Relaxed structures: Ag3Cd2BiO6

Biaxial strain was applied to Ag3Cd2BiO6 in the (010) plane. Positive strain is tensile. Indices refer to the conventional cell of the ordered crystal (C2/m). The atoms and the rest of the lattice relaxed, so that the only stress is the imposed one.

Ag3Cd2BiO6 (C2/m), relaxed in mBEEF (VASP):
{"group": "C2/m", "cell": {"a": 5.915, "b": 10.293, "c": 6.68, "beta": 107.73}, "sites": [["Ag", "2a", 0, 0, 0], ["Ag", "4g", 0, 0.3514, 0], ["Bi", "2d", 0, 0.5, 0.5], ["Cd", "4h", 0, 0.1668, 0.5], ["O", "4i", 0.1325, 0, 0.3252], ["O", "8j", 0.0932, 0.3467, 0.3252]]}

Ag3Cd2BiO6 (C2/m), relaxed in HSE12 (our DFT code):
{"group": "C2/m", "cell": {"a": 5.844, "b": 10.148, "c": 6.647, "beta": 107.72}, "sites": [["Ag", "2a", 0, 0, 0], ["Ag", "4g", 0, 0.3484, 0], ["Bi", "2d", 0, 0.5, 0.5], ["Cd", "4h", 0, 0.1668, 0.5], ["O", "4i", 0.135, 0, 0.3269], ["O", "8j", 0.0922, 0.3475, 0.3269]]}

Ag3Cd2BiO6 (C2/m), relaxed in LDA (CP2K):
{"group": "C2/m", "cell": {"a": 5.785, "b": 10.079, "c": 6.617, "beta": 107.95}, "sites": [["Ag", "2a", 0, 0, 0], ["Ag", "4g", 0, 0.3506, 0], ["Bi", "2d", 0, 0.5, 0.5], ["Cd", "4h", 0, 0.167, 0.5], ["O", "4i", 0.1221, 0, 0.3232], ["O", "8j", 0.0943, 0.343, 0.3227]]}

Ag3Cd2BiO6 (C2/m), -1% biaxial strain in the (010) plane, relaxed in r2SCAN (our DFT code):
{"group": "C2/m", "cell": {"a": 5.776, "b": 10.253, "c": 6.62, "beta": 107.79}, "sites": [["Ag", "2a", 0, 0, 0], ["Ag", "4g", 0, 0.3497, 0], ["Bi", "2d", 0, 0.5, 0.5], ["Cd", "4h", 0, 0.1677, 0.5], ["O", "4i", 0.1266, 0, 0.3262], ["O", "8j", 0.0923, 0.3457, 0.3256]]}

Ag3Cd2BiO6 (C2/m), -1% biaxial strain in the (010) plane, relaxed in PBEsol (our DFT code):
{"group": "C2/m", "cell": {"a": 5.762, "b": 10.252, "c": 6.572, "beta": 107.74}, "sites": [["Ag", "2a", 0, 0, 0], ["Ag", "4g", 0, 0.3509, 0], ["Bi", "2d", 0, 0.5, 0.5], ["Cd", "4h", 0, 0.1678, 0.5], ["O", "4i", 0.1229, 0, 0.3246], ["O", "8j", 0.0937, 0.3443, 0.324]]}

Ag3Cd2BiO6 (C2/m), -1% biaxial strain in the (010) plane, relaxed in mBEEF (VASP):
{"group": "C2/m", "cell": {"a": 5.856, "b": 10.397, "c": 6.614, "beta": 107.75}, "sites": [["Ag", "2a", 0, 0, 0], ["Ag", "4g", 0, 0.3516, 0], ["Bi", "2d", 0, 0.5, 0.5], ["Cd", "4h", 0, 0.1675, 0.5], ["O", "4i", 0.1304, 0, 0.326], ["O", "8j", 0.0931, 0.3469, 0.3259]]}

Ag3Cd2BiO6 (C2/m), -1% biaxial strain in the (010) plane, relaxed in HSE06 (our DFT code):
{"group": "C2/m", "cell": {"a": 5.802, "b": 10.284, "c": 6.594, "beta": 107.72}, "sites": [["Ag", "2a", 0, 0, 0], ["Ag", "4g", 0, 0.3492, 0], ["Bi", "2d", 0, 0.5, 0.5], ["Cd", "4h", 0, 0.1676, 0.5], ["O", "4i", 0.1318, 0, 0.3275], ["O", "8j", 0.0925, 0.3474, 0.3272]]}

Ag3Cd2BiO6 (C2/m), -1% biaxial strain in the (010) plane, relaxed in HSE12 (our DFT code):
{"group": "C2/m", "cell": {"a": 5.785, "b": 10.248, "c": 6.581, "beta": 107.72}, "sites": [["Ag", "2a", 0, 0, 0], ["Ag", "4g", 0, 0.3486, 0], ["Bi", "2d", 0, 0.5, 0.5], ["Cd", "4h", 0, 0.1676, 0.5], ["O", "4i", 0.1328, 0, 0.3277], ["O", "8j", 0.0922, 0.3477, 0.3275]]}

Ag3Cd2BiO6 (C2/m), -1% biaxial strain in the (010) plane, relaxed in LDA (CP2K):
{"group": "C2/m", "cell": {"a": 5.728, "b": 10.202, "c": 6.55, "beta": 107.94}, "sites": [["Ag", "2a", 0, 0, 0], ["Ag", "4g", 0, 0.3513, 0], ["Bi", "2d", 0, 0.5, 0.5], ["Cd", "4h", 0, 0.1679, 0.5], ["O", "4i", 0.1196, 0, 0.3246], ["O", "8j", 0.0934, 0.3433, 0.3237]]}

Ag3Cd2BiO6 (C2/m), -2% biaxial strain in the (010) plane, relaxed in r2SCAN (our DFT code):
{"group": "C2/m", "cell": {"a": 5.718, "b": 10.371, "c": 6.553, "beta": 107.79}, "sites": [["Ag", "2a", 0, 0, 0], ["Ag", "4g", 0, 0.35, 0], ["Bi", "2d", 0, 0.5, 0.5], ["Cd", "4h", 0, 0.1686, 0.5], ["O", "4i", 0.1241, 0, 0.3275], ["O", "8j", 0.0915, 0.3459, 0.3263]]}

Ag3Cd2BiO6 (C2/m), -2% biaxial strain in the (010) plane, relaxed in PBEsol (our DFT code):
{"group": "C2/m", "cell": {"a": 5.704, "b": 10.379, "c": 6.505, "beta": 107.74}, "sites": [["Ag", "2a", 0, 0, 0], ["Ag", "4g", 0, 0.3513, 0], ["Bi", "2d", 0, 0.5, 0.5], ["Cd", "4h", 0, 0.1686, 0.5], ["O", "4i", 0.1203, 0, 0.326], ["O", "8j", 0.0929, 0.3445, 0.325]]}

Ag3Cd2BiO6 (C2/m), -2% biaxial strain in the (010) plane, relaxed in mBEEF (VASP):
{"group": "C2/m", "cell": {"a": 5.797, "b": 10.507, "c": 6.547, "beta": 107.75}, "sites": [["Ag", "2a", 0, 0, 0], ["Ag", "4g", 0, 0.3517, 0], ["Bi", "2d", 0, 0.5, 0.5], ["Cd", "4h", 0, 0.1681, 0.5], ["O", "4i", 0.1282, 0, 0.3269], ["O", "8j", 0.0928, 0.3471, 0.3266]]}

Ag3Cd2BiO6 (C2/m), -2% biaxial strain in the (010) plane, relaxed in HSE06 (our DFT code):
{"group": "C2/m", "cell": {"a": 5.743, "b": 10.393, "c": 6.528, "beta": 107.72}, "sites": [["Ag", "2a", 0, 0, 0], ["Ag", "4g", 0, 0.3493, 0], ["Bi", "2d", 0, 0.5, 0.5], ["Cd", "4h", 0, 0.1684, 0.5], ["O", "4i", 0.1296, 0, 0.3285], ["O", "8j", 0.0923, 0.3476, 0.3279]]}

Ag3Cd2BiO6 (C2/m), -2% biaxial strain in the (010) plane, relaxed in HSE12 (our DFT code):
{"group": "C2/m", "cell": {"a": 5.727, "b": 10.356, "c": 6.515, "beta": 107.72}, "sites": [["Ag", "2a", 0, 0, 0], ["Ag", "4g", 0, 0.3487, 0], ["Bi", "2d", 0, 0.5, 0.5], ["Cd", "4h", 0, 0.1684, 0.5], ["O", "4i", 0.1305, 0, 0.3287], ["O", "8j", 0.092, 0.348, 0.3281]]}

Ag3Cd2BiO6 (C2/m), -2% biaxial strain in the (010) plane, relaxed in LDA (CP2K):
{"group": "C2/m", "cell": {"a": 5.67, "b": 10.33, "c": 6.484, "beta": 107.94}, "sites": [["Ag", "2a", 0, 0, 0], ["Ag", "4g", 0, 0.3515, 0], ["Bi", "2d", 0, 0.5, 0.5], ["Cd", "4h", 0, 0.1688, 0.5], ["O", "4i", 0.1168, 0, 0.326], ["O", "8j", 0.0924, 0.3436, 0.3247]]}

Ag3Cd2BiO6 (C2/m), -3% biaxial strain in the (010) plane, relaxed in r2SCAN (our DFT code):
{"group": "C2/m", "cell": {"a": 5.659, "b": 10.496, "c": 6.486, "beta": 107.79}, "sites": [["Ag", "2a", 0, 0, 0], ["Ag", "4g", 0, 0.3501, 0], ["Bi", "2d", 0, 0.5, 0.5], ["Cd", "4h", 0, 0.1694, 0.5], ["O", "4i", 0.1213, 0, 0.3289], ["O", "8j", 0.0907, 0.3461, 0.3272]]}

Ag3Cd2BiO6 (C2/m), -3% biaxial strain in the (010) plane, relaxed in PBEsol (our DFT code):
{"group": "C2/m", "cell": {"a": 5.645, "b": 10.513, "c": 6.439, "beta": 107.74}, "sites": [["Ag", "2a", 0, 0, 0], ["Ag", "4g", 0, 0.3514, 0], ["Bi", "2d", 0, 0.5, 0.5], ["Cd", "4h", 0, 0.1695, 0.5], ["O", "4i", 0.1174, 0, 0.3275], ["O", "8j", 0.092, 0.3448, 0.3261]]}

Ag3Cd2BiO6 (C2/m), -3% biaxial strain in the (010) plane, relaxed in mBEEF (VASP):
{"group": "C2/m", "cell": {"a": 5.738, "b": 10.627, "c": 6.48, "beta": 107.75}, "sites": [["Ag", "2a", 0, 0, 0], ["Ag", "4g", 0, 0.3519, 0], ["Bi", "2d", 0, 0.5, 0.5], ["Cd", "4h", 0, 0.1689, 0.5], ["O", "4i", 0.1259, 0, 0.3281], ["O", "8j", 0.0924, 0.3473, 0.3274]]}

Ag3Cd2BiO6 (C2/m), -3% biaxial strain in the (010) plane, relaxed in HSE06 (our DFT code):
{"group": "C2/m", "cell": {"a": 5.685, "b": 10.51, "c": 6.461, "beta": 107.72}, "sites": [["Ag", "2a", 0, 0, 0], ["Ag", "4g", 0, 0.3493, 0], ["Bi", "2d", 0, 0.5, 0.5], ["Cd", "4h", 0, 0.1693, 0.5], ["O", "4i", 0.1271, 0, 0.3297], ["O", "8j", 0.0919, 0.3478, 0.3287]]}

Ag3Cd2BiO6 (C2/m), -3% biaxial strain in the (010) plane, relaxed in HSE12 (our DFT code):
{"group": "C2/m", "cell": {"a": 5.668, "b": 10.472, "c": 6.448, "beta": 107.72}, "sites": [["Ag", "2a", 0, 0, 0], ["Ag", "4g", 0, 0.3486, 0], ["Bi", "2d", 0, 0.5, 0.5], ["Cd", "4h", 0, 0.1693, 0.5], ["O", "4i", 0.128, 0, 0.3299], ["O", "8j", 0.0916, 0.3482, 0.3289]]}

Ag3Cd2BiO6 (C2/m), -3% biaxial strain in the (010) plane, relaxed in LDA (CP2K):
{"group": "C2/m", "cell": {"a": 5.612, "b": 10.466, "c": 6.418, "beta": 107.94}, "sites": [["Ag", "2a", 0, 0, 0], ["Ag", "4g", 0, 0.3516, 0], ["Bi", "2d", 0, 0.5, 0.5], ["Cd", "4h", 0, 0.1696, 0.5], ["O", "4i", 0.1137, 0, 0.3276], ["O", "8j", 0.0912, 0.3439, 0.3258]]}

Ag3Cd2BiO6 (C2/m), -3% biaxial strain in the (010) plane, other dimensions held, relaxed in r2SCAN (our DFT code):
{"group": "C2/m", "cell": {"a": 5.659, "b": 10.141, "c": 6.486, "beta": 107.79}, "sites": [["Ag", "2a", 0, 0, 0], ["Ag", "4g", 0, 0.3466, 0], ["Bi", "2d", 0, 0.5, 0.5], ["Cd", "4h", 0, 0.1681, 0.5], ["O", "4i", 0.1232, 0, 0.3267], ["O", "8j", 0.0912, 0.3446, 0.3254]]}

Ag3Cd2BiO6 (C2/m), -3% biaxial strain in the (010) plane, other dimensions held, relaxed in PBEsol (our DFT code):
{"group": "C2/m", "cell": {"a": 5.645, "b": 10.131, "c": 6.439, "beta": 107.74}, "sites": [["Ag", "2a", 0, 0, 0], ["Ag", "4g", 0, 0.3477, 0], ["Bi", "2d", 0, 0.5, 0.5], ["Cd", "4h", 0, 0.1681, 0.5], ["O", "4i", 0.1198, 0, 0.3255], ["O", "8j", 0.0926, 0.3432, 0.3242]]}

Ag3Cd2BiO6 (C2/m), -3% biaxial strain in the (010) plane, other dimensions held, relaxed in mBEEF (VASP):
{"group": "C2/m", "cell": {"a": 5.738, "b": 10.293, "c": 6.48, "beta": 107.75}, "sites": [["Ag", "2a", 0, 0, 0], ["Ag", "4g", 0, 0.349, 0], ["Bi", "2d", 0, 0.5, 0.5], ["Cd", "4h", 0, 0.1681, 0.5], ["O", "4i", 0.1271, 0, 0.3266], ["O", "8j", 0.0923, 0.3459, 0.3257]]}

Ag3Cd2BiO6 (C2/m), -3% biaxial strain in the (010) plane, other dimensions held, relaxed in HSE06 (our DFT code):
{"group": "C2/m", "cell": {"a": 5.685, "b": 10.181, "c": 6.461, "beta": 107.72}, "sites": [["Ag", "2a", 0, 0, 0], ["Ag", "4g", 0, 0.3464, 0], ["Bi", "2d", 0, 0.5, 0.5], ["Cd", "4h", 0, 0.1681, 0.5], ["O", "4i", 0.1282, 0, 0.328], ["O", "8j", 0.0918, 0.3463, 0.327]]}

Ag3Cd2BiO6 (C2/m), -3% biaxial strain in the (010) plane, other dimensions held, relaxed in HSE12 (our DFT code):
{"group": "C2/m", "cell": {"a": 5.668, "b": 10.148, "c": 6.448, "beta": 107.72}, "sites": [["Ag", "2a", 0, 0, 0], ["Ag", "4g", 0, 0.3457, 0], ["Bi", "2d", 0, 0.5, 0.5], ["Cd", "4h", 0, 0.1681, 0.5], ["O", "4i", 0.1291, 0, 0.3281], ["O", "8j", 0.0914, 0.3466, 0.3272]]}

Ag3Cd2BiO6 (C2/m), -3% biaxial strain in the (010) plane, other dimensions held, relaxed in LDA (CP2K):
{"group": "C2/m", "cell": {"a": 5.612, "b": 10.078, "c": 6.418, "beta": 107.94}, "sites": [["Ag", "2a", 0, 0, 0], ["Ag", "4g", 0, 0.3476, 0], ["Bi", "2d", 0, 0.5, 0.5], ["Cd", "4h", 0, 0.1682, 0.5], ["O", "4i", 0.1167, 0, 0.3254], ["O", "8j", 0.0922, 0.3424, 0.324]]}
